Relaxed structures: Ti2V3Fe

In Ti2V3Fe, one Ti atom in 8 was replaced by Mn or W. All runs used one cell of 24 atoms, in which the atoms and the lattice relaxed.

Ti2V3Fe (R-3m), relaxed in SG4 (VASP):
{"group": "R-3m", "cell": {"a": 4.978, "c": 11.552}, "sites": [["Fe", "3a", 0, 0, 0], ["Ti", "6c", 0, 0, 0.3747], ["V", "9d", 0, 0.5, 0.5]]}

Ti2V3Fe (R-3m), relaxed in r2SCAN+rVV10 (our DFT code):
{"group": "R-3m", "cell": {"a": 5.014, "c": 11.499}, "sites": [["Fe", "3a", 0, 0, 0], ["Ti", "6c", 0, 0, 0.3748], ["V", "9d", 0, 0.5, 0.5]]}

Mn substituting for Ti in Ti2V3Fe (R-3m), 1 in 8, spin-polarized, relaxed in r2SCAN (our DFT code):
{"group": "R3m", "cell": {"a": 9.977, "c": 11.67}, "sites": [["Fe", "3a", 0, 0, 0.9997], ["Fe", "9b", 0.0006, 0.5003, 0.0005], ["Mn", "3a", 0, 0, 0.6239], ["Ti", "3a", 0, 0, 0.374], ["Ti", "9b", 0.0001, 0.5, 0.6246], ["Ti", "9b", 0.0009, 0.5005, 0.3747], ["V", "9b", 0.0837, 0.1674, 0.1655], ["V", "9b", 0.1666, 0.0833, 0.8329], ["V", "18c", 0.0003, 0.2503, 0.5013]]}

Mn substituting for Ti in Ti2V3Fe (R-3m), 1 in 8, spin-polarized, relaxed in PBEsol (our DFT code):
{"group": "R3m", "cell": {"a": 9.843, "c": 11.592}, "sites": [["Fe", "3a", 0, 0, 0.9995], ["Fe", "9b", 0.001, 0.5005, 0.0006], ["Mn", "3a", 0, 0, 0.6249], ["Ti", "3a", 0, 0, 0.3753], ["Ti", "9b", 0.0016, 0.5008, 0.3741], ["Ti", "9b", 0.1667, 0.3335, 0.9585], ["V", "9b", 0.084, 0.1679, 0.1663], ["V", "9b", 0.1658, 0.0829, 0.8306], ["V", "18c", 0.0007, 0.2484, 0.5016]]}

Mn substituting for Ti in Ti2V3Fe (R-3m), 1 in 8, spin-polarized, relaxed in r2SCAN+rVV10 (our DFT code):
{"group": "R3m", "cell": {"a": 9.948, "c": 11.633}, "sites": [["Fe", "3a", 0, 0, 0.9997], ["Fe", "9b", 0.0006, 0.5003, 0.0005], ["Mn", "3a", 0, 0, 0.6239], ["Ti", "3a", 0, 0, 0.3742], ["Ti", "9b", 0.0001, 0.5001, 0.6247], ["Ti", "9b", 0.0009, 0.5005, 0.3746], ["V", "9b", 0.0837, 0.1675, 0.1657], ["V", "9b", 0.1666, 0.0833, 0.8326], ["V", "18c", 0.0004, 0.2501, 0.5013]]}

W substituting for Ti in Ti2V3Fe (R-3m), 1 in 8, relaxed in r2SCAN (our DFT code):
{"group": "R3m", "cell": {"a": 9.986, "c": 11.613}, "sites": [["Fe", "3a", 0, 0, 0.0008], ["Fe", "9b", 0.1671, 0.3342, 0.3334], ["Ti", "3a", 0, 0, 0.375], ["Ti", "9b", 0.0012, 0.5006, 0.3748], ["Ti", "9b", 0.1669, 0.3339, 0.9582], ["V", "9b", 0.0839, 0.1677, 0.1667], ["V", "9b", 0.1657, 0.0828, 0.833], ["V", "18c", 0.001, 0.2494, 0.5001], ["W", "3a", 0, 0, 0.6255]]}

W substituting for Ti in Ti2V3Fe (R-3m), 1 in 8, relaxed in PBEsol (our DFT code):
{"group": "R3m", "cell": {"a": 9.881, "c": 11.612}, "sites": [["Fe", "3a", 0, 0, 0.0007], ["Fe", "9b", 0.1671, 0.3342, 0.3334], ["Ti", "3a", 0, 0, 0.3748], ["Ti", "9b", 0.0012, 0.5006, 0.3744], ["Ti", "9b", 0.1669, 0.3339, 0.9586], ["V", "9b", 0.0838, 0.1676, 0.1668], ["V", "9b", 0.1657, 0.0828, 0.8331], ["V", "18c", 0.0009, 0.2494, 0.5], ["W", "3a", 0, 0, 0.6258]]}

W substituting for Ti in Ti2V3Fe (R-3m), 1 in 8, relaxed in SG4 (VASP):
{"group": "R3m", "cell": {"a": 9.906, "c": 11.614}, "sites": [["Fe", "3a", 0, 0, 0.0007], ["Fe", "9b", 0.1671, 0.3343, 0.3334], ["Ti", "3a", 0, 0, 0.3749], ["Ti", "9b", 0.0013, 0.5006, 0.3745], ["Ti", "9b", 0.1669, 0.3339, 0.9585], ["V", "9b", 0.0838, 0.1676, 0.1667], ["V", "9b", 0.1657, 0.0829, 0.8331], ["V", "18c", 0.0009, 0.2494, 0.5], ["W", "3a", 0, 0, 0.6257]]}

W substituting for Ti in Ti2V3Fe (R-3m), 1 in 8, relaxed in r2SCAN+rVV10 (our DFT code):
{"group": "R3m", "cell": {"a": 9.958, "c": 11.592}, "sites": [["Fe", "3a", 0, 0, 0.0008], ["Fe", "9b", 0.1671, 0.3343, 0.3334], ["Ti", "3a", 0, 0, 0.3749], ["Ti", "9b", 0.0011, 0.5006, 0.3748], ["Ti", "9b", 0.1669, 0.3339, 0.9583], ["V", "9b", 0.0839, 0.1677, 0.1667], ["V", "9b", 0.1657, 0.0828, 0.833], ["V", "18c", 0.001, 0.2494, 0.5], ["W", "3a", 0, 0, 0.6255]]}

W substituting for Ti in Ti2V3Fe (R-3m), 1 in 8, relaxed in HSE06 (our DFT code):
{"group": "R3m", "cell": {"a": 10.014, "c": 11.377}, "sites": [["Fe", "3a", 0, 0, 0.0017], ["Fe", "9b", 0.1673, 0.3345, 0.3333], ["Ti", "3a", 0, 0, 0.3753], ["Ti", "9b", 0.0009, 0.5004, 0.3758], ["Ti", "9b", 0.167, 0.334, 0.9575], ["V", "9b", 0.084, 0.1681, 0.1665], ["V", "9b", 0.1656, 0.0828, 0.8333], ["V", "18c", 0.0013, 0.2498, 0.4998], ["W", "3a", 0, 0, 0.6252]]}
